Relaxed structures from a DFT study of interstitial C near the interface of SiO2 on the polar faces of 4H-SiC

They can include metastable forms and reference structures, such as a clean host or a free molecule. Learned potentials proposed many of the starting structures, and made any amorphous part.

A periodic cell (C92H8O63Si120, charge -2), relaxed in r2SCAN:
283
Lattice="11.0972 0 0 -0.4268 11.089 0 -0.8096 0.6209 25.9901" pbc="T T T"
C 4.081 4.628 0.518
C 3.187 7.613 0.609
C 7.977 1.04 0.737
C 4.953 1.619 0.687
C 1 5.29 0.726
C 6.179 6.858 0.696
C 8.293 9.028 0.691
C 10.869 0.108 0.758
C 1.909 2.375 0.762
C 10.034 3.042 0.779
C 7.051 3.887 0.78
C 9.219 6.063 0.766
C 0.201 8.284 0.794
C 5.317 9.81 0.784
C 2.332 10.546 0.774
Si 3.65 2.895 1.238
Si 2.783 5.842 1.167
Si 5.749 5.124 1.289
Si 7.877 7.313 1.322
Si 4.893 8.072 1.322
Si 1.915 8.805 1.332
Si 7.049 10.317 1.264
Si 1.476 0.657 1.378
Si 6.61 2.174 1.355
Si 0.626 3.569 1.379
Si 8.76 4.317 1.359
Si -0.203 6.576 1.417
Si 10 9.496 1.365
Si 4.047 11.035 1.373
Si 9.653 1.36 1.489
C 2.766 5.838 3.129
C 6.61 2.147 3.242
C 3.632 2.892 3.172
C 8.754 4.355 3.245
C 5.744 5.107 3.196
C 7.894 7.311 3.216
C 4.891 8.066 3.213
C 1.92 8.793 3.227
C 7.048 10.305 3.188
C 1.482 0.661 3.262
C 9.615 1.383 3.328
C 0.633 3.601 3.262
C -0.206 6.567 3.276
C 10.014 9.516 3.252
C 4.048 11.027 3.251
Si 5.323 3.382 3.84
Si 2.352 4.121 3.82
Si 7.454 5.588 3.842
Si 4.462 6.335 3.815
Si 1.51 7.062 3.845
Si 6.605 8.563 3.822
Si 6.186 0.421 3.859
Si 3.198 1.172 3.857
Si 0.223 1.889 3.913
Si 8.313 2.629 3.882
Si 10.46 4.839 3.88
Si 9.597 7.796 3.874
Si 3.621 9.297 3.863
Si 0.634 10.017 3.873
Si 8.738 10.746 3.889
C 5.322 3.372 5.745
C 2.352 4.116 5.736
C 7.453 5.588 5.74
C 4.463 6.334 5.728
C 1.501 7.065 5.746
C 6.602 8.555 5.73
C 6.18 0.409 5.755
C 3.193 1.163 5.763
C 0.21 1.888 5.793
C 8.308 2.626 5.767
C 10.451 4.842 5.765
C 9.594 7.799 5.763
C 3.616 9.293 5.76
C 0.631 10.02 5.772
C 8.734 10.746 5.775
Si 1.49 0.66 6.401
Si 9.586 1.389 6.383
Si 6.596 2.131 6.376
Si 3.621 2.885 6.384
Si 0.647 3.623 6.378
Si 8.736 4.355 6.368
Si 5.74 5.104 6.357
Si 2.769 5.837 6.379
Si -0.208 6.57 6.368
Si 7.874 7.319 6.357
Si 4.894 8.059 6.368
Si 1.916 8.789 6.386
Si 10.019 9.523 6.393
Si 7.023 10.269 6.391
Si 4.046 11.016 6.389
C 5.731 5.11 8.245
C -0.211 6.58 8.248
C 7.865 7.33 8.239
C 1.481 0.667 8.293
C 9.579 1.39 8.259
C 6.585 2.125 8.263
C 3.616 2.885 8.288
C 0.646 3.626 8.26
C 8.734 4.356 8.251
C 2.763 5.84 8.281
C 4.891 8.062 8.267
C 1.91 8.794 8.281
C 10.014 9.533 8.282
C 7.018 10.276 8.287
C 4.038 11.019 8.29
Si 6.995 3.857 8.84
Si 9.164 6.112 8.831
Si 7.876 0.915 8.916
Si 4.884 1.65 8.942
Si 1.911 2.4 8.925
Si 10.04 3.106 8.852
Si 4.037 4.609 8.919
Si 1.054 5.346 8.908
Si 6.166 6.83 8.891
Si 3.192 7.564 8.916
Si 0.199 8.301 8.902
Si 8.298 9.045 8.906
Si 5.311 9.783 8.921
Si 2.333 10.522 8.916
Si -0.663 11.265 8.909
C 10.044 3.099 10.716
C 6.982 3.852 10.694
C 9.157 6.122 10.683
C 7.874 0.926 10.831
C 1.905 2.412 10.832
C 4.035 4.612 10.828
C 1.047 5.347 10.821
C 6.163 6.833 10.791
C 3.189 7.572 10.824
C 0.189 8.299 10.795
C 8.29 9.049 10.803
C 5.305 9.787 10.83
C 2.323 10.528 10.807
C -0.672 11.276 10.803
C 4.876 1.653 10.872
Si 8.727 4.357 11.115
Si 1.467 0.679 11.414
Si 5.766 5.095 11.399
Si -0.264 6.565 11.405
Si 7.878 7.302 11.399
Si 1.892 8.803 11.423
Si 10.007 9.545 11.404
Si 9.584 1.428 11.46
Si 6.6 2.168 11.459
Si 3.597 2.902 11.506
Si 0.597 3.623 11.459
Si 2.761 5.848 11.457
Si 4.897 8.063 11.47
Si 7.014 10.283 11.451
Si 4.015 11.001 11.485
C 8.729 4.34 12.841
C 1.467 0.677 13.271
C 5.806 5.082 13.28
C -0.296 6.536 13.307
C 7.891 7.272 13.298
C 1.867 8.799 13.298
C 10.005 9.56 13.274
C 7.008 10.284 13.344
C 9.574 1.453 13.438
C 6.609 2.18 13.394
C 0.554 3.626 13.406
C 2.773 5.863 13.36
C 4.908 8.058 13.414
C 4.007 10.982 13.407
C 3.57 2.92 13.472
Si 7.626 5.439 13.818
Si 8.346 2.878 13.901
Si 10.189 4.795 13.865
Si 4.542 6.301 13.93
Si 1.411 7.075 13.902
Si 9.586 7.818 13.862
Si 0.605 10.047 13.893
Si 8.718 10.779 13.944
Si 6.152 0.434 13.98
Si 3.148 1.146 13.978
Si 0.216 1.877 13.994
Si 5.334 3.416 13.975
Si 2.232 4.2 14.042
Si 6.65 8.529 13.977
Si 3.543 9.219 14.043
C 8.714 4.406 15.167
H 1.247 7.154 15.347
O 9.524 7.952 15.494
O 0.643 10.216 15.537
O 6.008 0.461 15.591
O 2.929 1.019 15.61
O 5.483 3.631 15.607
O 1.959 4.498 15.644
O 4.772 6.17 15.559
O 6.974 8.566 15.611
O 8.721 10.518 15.576
O 0.412 1.67 15.654
O 3.304 8.95 15.656
Si 1.496 0.547 16.241
Si 8.471 9.01 16.154
H 8.696 4.447 16.253
Si 5.141 4.918 16.536
H 10.346 1.822 17.083
Si 2.342 5.144 17.096
O 2.415 6.761 17.081
Si 3.039 8.259 17.124
Si 6.158 0.777 17.161
O 7.368 1.835 17.312
O 3.822 4.573 17.397
O 6.217 5.288 17.674
O 8.732 8.958 17.721
O 4.811 1.451 17.767
O 4.502 8.208 17.792
O 6.051 10.426 17.847
O 1.145 11.496 17.838
O 9.929 1.54 17.907
O 2.031 9.127 18.038
O 1.399 4.589 18.266
Si 8.538 2.173 18.384
O 8.657 3.789 18.548
Si 5.536 9.102 18.639
O 8.866 6.487 18.722
Si 8.344 8.001 18.968
Si 1.411 10.314 18.956
O 6.732 8.101 19.051
Si 4.425 2.236 19.151
O 2.859 2.607 19.193
Si 5.792 5.05 19.27
O 5.375 3.499 19.407
Si 8.626 5.088 19.528
Si 1.753 3.729 19.627
O 8.089 1.419 19.743
H 4.747 5.962 19.72
O 0.005 10 19.677
O 4.814 9.619 19.965
O 0.364 3.02 20.108
O 7.136 5.232 20.153
O 2.438 10.669 20.17
O 4.847 1.203 20.315
O 8.981 8.606 20.307
O 9.699 4.905 20.699
O 2.246 7.601 20.748
Si 3.982 10.788 20.682
O 2.263 4.657 20.839
Si 10.037 9.699 20.864
C 1.144 7.21 20.978
Si 8.605 1.18 21.256
Si -0.58 3.631 21.308
O 9.204 11.013 21.306
O 9.402 2.509 21.693
O 7.285 0.913 22.177
O -0.342 9.071 22.172
O 4.465 10.659 22.223
Si 2.087 3.964 22.437
O 0.343 4.128 22.523
Si 0.273 7.629 22.659
O 10.099 6.704 23.123
Si 5.588 11.49 23.06
O 2.523 5.317 23.509
O 5.215 1.513 23.872
O 1.23 7.872 23.969
O 8.851 4.468 24.109
O 9.767 2.028 24.305
O 5.072 6.027 24.292
O 6.731 8.219 24.293
O 3.997 8.261 24.276
O 2.383 10.119 24.328
O 8.726 10.383 24.329
O 6.17 10.608 24.272
O 0.023 11.257 24.344
O 4.363 3.721 24.404
Si 9.689 5.855 24.429
O 2.654 1.595 24.461
Si 3.694 5.157 24.594
Si 2.472 8.558 24.736
Si 4.114 2.208 24.792
Si 5.343 7.524 24.815
Si 7.342 9.662 24.825
Si 1.519 11.322 24.924
Si 9.651 11.632 24.881
Si 8.813 3.124 25.039
O 7.458 2.144 25.327
O -0.028 5.629 25.29
O 8.672 6.792 25.314
H 1.022 3.014 25.656
H 6.249 4.484 25.675
H -0.626 8.858 25.688
H 4.468 10.449 25.682

A periodic cell (C92H8O63Si120, charge -1, net moment 1 μB), relaxed in r2SCAN:
283
Lattice="11.0972 0 0 -0.4268 11.089 0 -0.8096 0.6209 25.9901" pbc="T T T"
C 4.072 4.637 0.511
C 3.18 7.631 0.607
C 7.971 1.053 0.731
C 4.944 1.634 0.665
C 0.994 5.3 0.728
C 6.171 6.866 0.691
C 8.288 9.037 0.688
C 10.86 0.118 0.751
C 1.901 2.387 0.758
C 10.026 3.057 0.77
C 7.042 3.898 0.77
C 9.209 6.074 0.771
C 0.196 8.295 0.792
C 5.312 9.821 0.778
C 2.326 10.567 0.76
Si 3.639 2.901 1.243
Si 2.773 5.858 1.175
Si 5.747 5.135 1.299
Si 7.871 7.325 1.329
Si 4.889 8.086 1.327
Si 1.906 8.823 1.334
Si 7.044 10.327 1.268
Si 1.464 0.669 1.381
Si 6.604 2.184 1.354
Si 0.617 3.577 1.385
Si 8.752 4.326 1.362
Si -0.211 6.589 1.422
Si 9.993 9.506 1.369
Si 4.043 11.045 1.368
Si 9.649 1.372 1.489
C 2.761 5.844 3.124
C 6.601 2.153 3.235
C 3.624 2.899 3.168
C 8.745 4.36 3.243
C 5.736 5.113 3.194
C 7.887 7.317 3.217
C 4.884 8.074 3.21
C 1.914 8.803 3.224
C 7.042 10.31 3.185
C 4.042 11.037 3.243
C 1.476 0.667 3.259
C 9.607 1.392 3.324
C 0.625 3.61 3.259
C -0.214 6.575 3.276
C 10.008 9.525 3.252
Si 5.317 3.386 3.838
Si 2.343 4.127 3.821
Si 7.447 5.593 3.845
Si 4.456 6.342 3.816
Si 1.504 7.068 3.846
Si 6.598 8.57 3.823
Si 6.181 0.427 3.857
Si 3.189 1.176 3.857
Si 0.215 1.895 3.909
Si 8.305 2.633 3.883
Si 10.454 4.845 3.881
Si 9.59 7.804 3.876
Si 3.614 9.306 3.862
Si 0.627 10.024 3.874
Si 8.73 10.755 3.889
C 5.313 3.373 5.742
C 2.344 4.117 5.734
C 7.445 5.589 5.74
C 4.455 6.335 5.725
C 1.494 7.066 5.744
C 6.593 8.555 5.729
C 6.171 0.409 5.752
C 3.185 1.163 5.761
C 0.202 1.889 5.79
C 8.299 2.627 5.766
C 10.443 4.843 5.764
C 9.586 7.8 5.763
C 3.609 9.294 5.758
C 0.623 10.021 5.771
C 8.726 10.748 5.774
Si 1.482 0.661 6.401
Si 9.579 1.39 6.382
Si 6.588 2.132 6.375
Si 3.613 2.885 6.385
Si 0.64 3.623 6.378
Si 8.728 4.356 6.369
Si 5.732 5.104 6.357
Si 2.762 5.837 6.379
Si -0.215 6.572 6.368
Si 7.866 7.32 6.358
Si 4.887 8.059 6.367
Si 1.909 8.791 6.387
Si 10.011 9.525 6.393
Si 7.016 10.271 6.39
Si 4.038 11.017 6.388
C 5.726 5.111 8.245
C -0.214 6.581 8.248
C 7.862 7.33 8.239
C 1.477 0.668 8.294
C 9.576 1.391 8.259
C 6.58 2.126 8.263
C 3.612 2.885 8.289
C 0.642 3.626 8.26
C 8.73 4.356 8.252
C 2.759 5.84 8.282
C 4.886 8.063 8.267
C 1.906 8.795 8.282
C 10.01 9.534 8.283
C 7.014 10.277 8.287
C 4.034 11.02 8.29
Si 6.991 3.857 8.84
Si 9.161 6.113 8.831
Si 7.872 0.916 8.915
Si 4.881 1.651 8.941
Si 1.908 2.4 8.925
Si 10.037 3.106 8.854
Si 4.033 4.608 8.92
Si 1.051 5.346 8.91
Si 6.163 6.831 8.89
Si 3.188 7.564 8.917
Si 0.196 8.301 8.903
Si 8.295 9.045 8.904
Si 5.308 9.783 8.922
Si 2.33 10.522 8.916
Si -0.666 11.265 8.909
C 10.045 3.098 10.718
C 6.981 3.851 10.695
C 9.157 6.121 10.684
C 7.874 0.924 10.831
C 1.904 2.411 10.836
C 4.034 4.611 10.831
C 1.047 5.345 10.825
C 6.163 6.831 10.792
C 3.189 7.57 10.827
C 0.189 8.298 10.796
C 8.291 9.047 10.802
C 5.305 9.786 10.831
C 2.322 10.526 10.809
C -0.672 11.275 10.804
C 4.876 1.651 10.873
Si 8.727 4.356 11.115
Si 1.466 0.677 11.417
Si 5.766 5.093 11.399
Si -0.264 6.563 11.405
Si 7.878 7.301 11.398
Si 1.891 8.801 11.424
Si 10.007 9.543 11.403
Si 7.015 10.28 11.446
Si 9.584 1.427 11.458
Si 6.6 2.167 11.457
Si 3.596 2.901 11.506
Si 0.597 3.622 11.463
Si 2.76 5.845 11.461
Si 4.897 8.061 11.47
Si 4.015 11 11.483
C 8.729 4.338 12.842
C 1.467 0.675 13.277
C 5.806 5.078 13.284
C -0.295 6.534 13.31
C 7.892 7.27 13.299
C 1.869 8.795 13.301
C 10.006 9.558 13.277
C 7.011 10.278 13.34
C 9.574 1.452 13.44
C 6.61 2.176 13.395
C 0.555 3.624 13.419
C 2.773 5.857 13.371
C 4.91 8.053 13.418
C 4.008 10.979 13.408
C 3.571 2.918 13.477
Si 7.627 5.438 13.816
Si 8.346 2.876 13.9
Si 10.188 4.793 13.867
Si 4.543 6.297 13.933
Si 1.41 7.072 13.906
Si 9.587 7.815 13.861
Si 0.607 10.042 13.894
Si 8.719 10.778 13.941
Si 6.156 0.426 13.969
Si 3.151 1.143 13.977
Si 0.214 1.872 13.999
Si 5.336 3.41 13.971
Si 6.652 8.526 13.975
Si 3.546 9.216 14.039
Si 2.234 4.194 14.053
C 8.711 4.405 15.166
H 1.248 7.149 15.353
O 9.527 7.949 15.496
O 0.652 10.205 15.543
O 6.024 0.429 15.586
O 2.937 1.019 15.614
O 5.489 3.618 15.609
O 4.773 6.162 15.567
O 6.977 8.565 15.613
O 8.723 10.522 15.578
O 0.408 1.655 15.667
O 1.972 4.481 15.673
O 3.312 8.946 15.66
Si 8.475 9.01 16.146
Si 1.506 0.538 16.234
H 8.692 4.448 16.252
Si 5.161 4.908 16.531
Si 6.198 0.752 17.142
H 10.355 1.726 17.09
Si 2.375 5.139 17.107
O 2.427 6.753 17.103
Si 3.056 8.252 17.119
O 7.408 1.813 17.284
O 3.852 4.567 17.419
O 6.245 5.271 17.67
O 8.741 8.962 17.717
O 4.86 1.436 17.762
O 4.518 8.197 17.794
O 1.164 11.49 17.839
O 6.083 10.414 17.86
O 9.962 1.52 17.951
O 2.053 9.111 18.056
O 1.468 4.601 18.337
Si 8.556 2.162 18.368
O 8.697 3.779 18.528
Si 5.558 9.086 18.636
O 8.902 6.483 18.707
Si 1.436 10.312 18.949
Si 8.362 7.994 18.951
Si 4.49 2.208 19.142
O 6.751 8.08 19.055
O 2.911 2.557 19.204
Si 5.828 5.038 19.262
O 5.402 3.49 19.425
Si 8.656 5.081 19.495
Si 1.817 3.665 19.625
O 8.067 1.453 19.74
H 4.791 5.951 19.728
O 0.034 9.99 19.685
O 4.836 9.595 19.971
O 7.178 5.214 20.143
O 0.437 2.987 20.154
O 2.461 10.662 20.172
O 4.885 1.185 20.321
O 9.016 8.581 20.295
O 9.754 4.892 20.66
O 2.183 7.465 20.742
Si 4.009 10.769 20.681
Si 10.031 9.713 20.839
O 2.393 4.515 20.908
C 1.113 7.13 21.115
Si 8.582 1.179 21.243
Si -0.586 3.601 21.274
O 9.183 11.016 21.263
O 9.418 2.495 21.684
O 7.279 0.923 22.178
O -0.357 9.11 22.173
O 4.469 10.652 22.229
O 0.34 4.116 22.517
Si 1.992 4.187 22.48
Si 0.223 7.695 22.71
O 10.097 6.712 23.131
Si 5.584 11.496 23.067
O 2.498 5.372 23.518
O 5.202 1.537 23.849
O 1.24 7.878 23.957
O 8.868 4.472 24.087
O 9.76 2.039 24.296
O 4.226 3.711 24.286
O 5.053 6.026 24.285
O 6.712 8.234 24.278
O 3.98 8.251 24.264
O 2.367 10.133 24.316
O 8.714 10.392 24.315
O 6.161 10.626 24.282
O 0.008 11.27 24.326
O 2.63 1.613 24.393
Si 9.667 5.868 24.448
Si 3.692 5.172 24.637
Si 4.096 2.205 24.788
Si 5.336 7.532 24.818
Si 2.472 8.581 24.75
Si 7.333 9.672 24.83
Si 1.503 11.34 24.915
Si 9.637 11.64 24.882
Si 8.805 3.134 25.038
O 7.447 2.159 25.315
O -0.034 5.659 25.282
O 8.641 6.798 25.311
H 1.008 3.02 25.654
H 6.254 4.497 25.666
H -0.637 8.872 25.686
H 4.466 10.458 25.676

A periodic cell (C92H8O63Si120), relaxed in r2SCAN:
283
Lattice="11.0972 0 0 -0.4268 11.089 0 -0.8096 0.6209 25.9901" pbc="T T T"
C 4.086 4.615 0.59
C 3.164 7.617 0.608
C 10.842 0.135 0.742
C 4.937 1.616 0.689
C 10.008 3.073 0.719
C 6.159 6.855 0.704
C 8.281 9.032 0.69
C 2.311 10.568 0.75
C 7.947 1.039 0.752
C 1.895 2.396 0.762
C 7.037 3.896 0.798
C 1.046 5.359 0.8
C 9.237 6.059 0.77
C 0.188 8.3 0.799
C 5.299 9.81 0.786
Si 2.714 5.84 1.202
Si 3.628 2.888 1.277
Si 0.632 3.682 1.294
Si 5.75 5.13 1.341
Si 7.885 7.31 1.316
Si 4.871 8.077 1.33
Si 1.894 8.819 1.334
Si 7.031 10.32 1.273
Si 1.455 0.682 1.375
Si 6.598 2.179 1.377
Si 8.758 4.328 1.367
Si -0.142 6.547 1.405
Si 9.994 9.509 1.364
Si 4.028 11.032 1.378
Si 9.638 1.394 1.47
C 3.627 2.897 3.187
C 0.623 3.614 3.23
C 8.752 4.367 3.247
C 5.749 5.118 3.225
C 2.801 5.861 3.171
C 7.894 7.319 3.211
C 4.888 8.074 3.217
C 1.915 8.809 3.226
C 10.007 9.535 3.247
C 7.041 10.315 3.189
C 1.472 0.674 3.255
C 9.609 1.404 3.31
C 6.6 2.158 3.254
C -0.218 6.594 3.288
C 4.037 11.034 3.252
Si 2.34 4.141 3.813
Si 4.467 6.348 3.85
Si 1.508 7.07 3.847
Si 6.606 8.57 3.822
Si 6.177 0.431 3.863
Si 3.187 1.18 3.862
Si 0.219 1.918 3.9
Si 8.312 2.647 3.882
Si 5.317 3.394 3.858
Si 10.467 4.858 3.87
Si 7.461 5.6 3.852
Si 9.598 7.81 3.876
Si 3.614 9.304 3.866
Si 0.627 10.031 3.869
Si 8.737 10.765 3.883
C 2.35 4.13 5.736
C 7.459 5.603 5.748
C 6.603 8.57 5.73
C 6.178 0.421 5.757
C 3.191 1.175 5.765
C 0.208 1.903 5.786
C 8.308 2.641 5.768
C 5.322 3.387 5.757
C 10.454 4.856 5.763
C 4.475 6.352 5.751
C 1.503 7.081 5.751
C 9.591 7.819 5.768
C 3.617 9.305 5.764
C 0.629 10.034 5.77
C 8.733 10.766 5.77
Si 1.485 0.674 6.396
Si 9.59 1.404 6.379
Si 6.598 2.144 6.377
Si 3.618 2.899 6.384
Si 0.647 3.635 6.373
Si 8.743 4.369 6.369
Si 5.747 5.119 6.367
Si 2.773 5.85 6.378
Si -0.208 6.586 6.362
Si 7.878 7.335 6.361
Si 4.899 8.073 6.375
Si 1.914 8.802 6.386
Si 10.017 9.539 6.392
Si 7.027 10.283 6.389
Si 4.044 11.028 6.389
C -0.206 6.589 8.247
C 7.871 7.34 8.244
C 1.485 0.676 8.292
C 9.585 1.398 8.259
C 6.593 2.133 8.264
C 3.622 2.892 8.288
C 0.651 3.634 8.259
C 8.74 4.364 8.253
C 5.74 5.117 8.253
C 2.769 5.849 8.282
C 4.899 8.073 8.273
C 1.914 8.805 8.281
C 10.018 9.544 8.284
C 7.024 10.286 8.289
C 4.043 11.026 8.29
Si 10.046 3.113 8.85
Si 7.003 3.864 8.843
Si 9.171 6.12 8.829
Si 7.883 0.923 8.917
Si 4.893 1.658 8.935
Si 1.917 2.407 8.919
Si 4.044 4.616 8.914
Si 1.06 5.354 8.904
Si 6.174 6.838 8.893
Si 3.198 7.575 8.912
Si 0.204 8.308 8.899
Si 8.305 9.053 8.907
Si 5.319 9.791 8.924
Si 2.337 10.53 8.913
Si -0.657 11.273 8.908
C 10.054 3.099 10.716
C 6.992 3.853 10.7
C 9.168 6.124 10.683
C 7.884 0.927 10.837
C 1.915 2.414 10.83
C 4.048 4.615 10.825
C 1.059 5.349 10.818
C 6.174 6.835 10.796
C 3.201 7.579 10.822
C 0.198 8.303 10.797
C 8.3 9.053 10.811
C 5.318 9.79 10.836
C 2.331 10.531 10.806
C -0.663 11.28 10.806
C 4.89 1.654 10.868
Si 8.739 4.359 11.112
Si 1.477 0.682 11.411
Si 0.609 3.626 11.447
Si 5.778 5.097 11.399
Si 2.775 5.854 11.442
Si -0.25 6.566 11.396
Si 7.889 7.305 11.396
Si 1.902 8.807 11.419
Si 10.019 9.55 11.405
Si 9.592 1.429 11.459
Si 6.612 2.169 11.459
Si 3.612 2.904 11.488
Si 4.909 8.065 11.467
Si 7.025 10.287 11.457
Si 4.026 11.003 11.476
C 8.743 4.341 12.84
C 1.478 0.683 13.275
C 5.822 5.085 13.291
C 2.795 5.868 13.345
C -0.277 6.536 13.302
C 7.907 7.276 13.299
C 1.883 8.802 13.301
C 10.02 9.563 13.283
C 6.622 2.181 13.405
C 3.595 2.921 13.448
C 0.571 3.628 13.401
C 4.925 8.057 13.42
C 7.019 10.287 13.362
C 4.016 10.984 13.398
C 9.586 1.454 13.451
Si 7.645 5.444 13.814
Si 8.361 2.882 13.898
Si 10.205 4.797 13.856
Si 4.559 6.302 13.935
Si 1.429 7.073 13.89
Si 9.606 7.816 13.854
Si 0.623 10.051 13.895
Si 6.154 0.436 13.98
Si 3.165 1.155 13.959
Si 0.227 1.882 13.996
Si 5.35 3.418 13.977
Si 2.266 4.194 13.985
Si 6.666 8.527 13.981
Si 3.562 9.222 14.03
Si 8.733 10.777 13.958
C 8.732 4.411 15.166
H 1.275 7.141 15.339
O 9.554 7.934 15.49
O 0.681 10.227 15.548
O 5.945 0.464 15.597
O 2.959 1.055 15.599
O 5.482 3.627 15.622
O 2.049 4.479 15.596
O 4.781 6.164 15.581
O 6.993 8.547 15.622
O 8.74 10.501 15.597
O 0.418 1.675 15.669
O 3.343 8.951 15.657
Si 8.496 8.982 16.148
Si 1.532 0.57 16.216
H 8.719 4.455 16.254
Si 5.175 4.915 16.552
Si 2.398 5.145 17.015
H 10.291 1.645 17.082
O 2.433 6.755 17.104
Si 3.078 8.252 17.104
Si 6.117 0.779 17.154
O 7.318 1.863 17.271
O 3.854 4.588 17.445
O 6.264 5.267 17.702
O 8.771 8.868 17.719
O 1.651 0.454 17.829
O 4.787 1.453 17.843
O 4.526 8.184 17.818
O 6.051 10.429 17.839
O 9.866 1.406 17.919
O 2.055 9.106 18.031
O 1.361 4.516 18.098
Si 8.486 2.086 18.362
Si 5.578 9.091 18.633
O 8.725 3.677 18.654
O 8.952 6.376 18.773
Si 1.433 10.318 18.901
Si 8.392 7.902 18.953
O 6.781 8.085 19.072
Si 4.491 2.261 19.229
Si 5.904 5.016 19.301
O 2.98 2.862 19.449
O 5.522 3.457 19.454
Si 1.663 3.758 19.477
Si 8.72 4.992 19.601
O -0.004 10.021 19.574
O 7.934 1.297 19.67
H 4.849 5.902 19.792
O 0.399 2.901 19.966
O 4.848 9.624 19.959
O 7.236 5.191 20.219
O 2.427 10.616 20.161
O 9.125 8.434 20.284
O 4.782 1.202 20.4
O 1.784 5.146 20.529
Si 10.045 9.672 20.747
Si 3.965 10.751 20.686
O 9.841 4.731 20.785
Si 8.45 1.002 21.164
Si -0.578 3.287 21.213
O 9.063 10.861 21.177
O 0.883 6.952 21.394
C 1.192 5.723 21.523
O 9.339 2.294 21.56
O 7.181 0.791 22.13
O -0.223 9.191 22.067
O 4.378 10.569 22.237
O 0.495 3.364 22.446
Si 0.092 7.781 22.729
O 9.831 6.962 23.069
Si 5.51 11.396 23.07
Si 0.976 4.73 23.159
O 5.164 1.452 23.849
O 2.399 5.065 23.773
O 1.233 7.772 23.865
O 8.495 4.478 24.029
O -0.16 5.094 24.205
Si 9.468 5.812 24.224
O 9.624 2.066 24.261
O 4.346 3.671 24.343
O 4.936 6.038 24.277
O 6.709 8.174 24.314
O 3.951 8.29 24.27
O 2.21 10.079 24.283
O 8.687 10.401 24.311
O 6.123 10.544 24.272
O -0.038 11.374 24.305
O 2.636 1.607 24.386
Si 4.11 2.168 24.812
Si 3.71 5.069 24.763
Si 5.288 7.525 24.835
Si 2.422 8.548 24.752
Si 7.325 9.639 24.837
Si 10.007 0.598 24.871
Si 1.457 11.353 24.904
Si 8.659 3.153 25.012
O 7.343 2.145 25.332
O 8.741 6.738 25.323
H 1.044 2.993 25.656
H 6.238 4.502 25.693
H -0.645 8.866 25.694
H 4.449 10.444 25.684
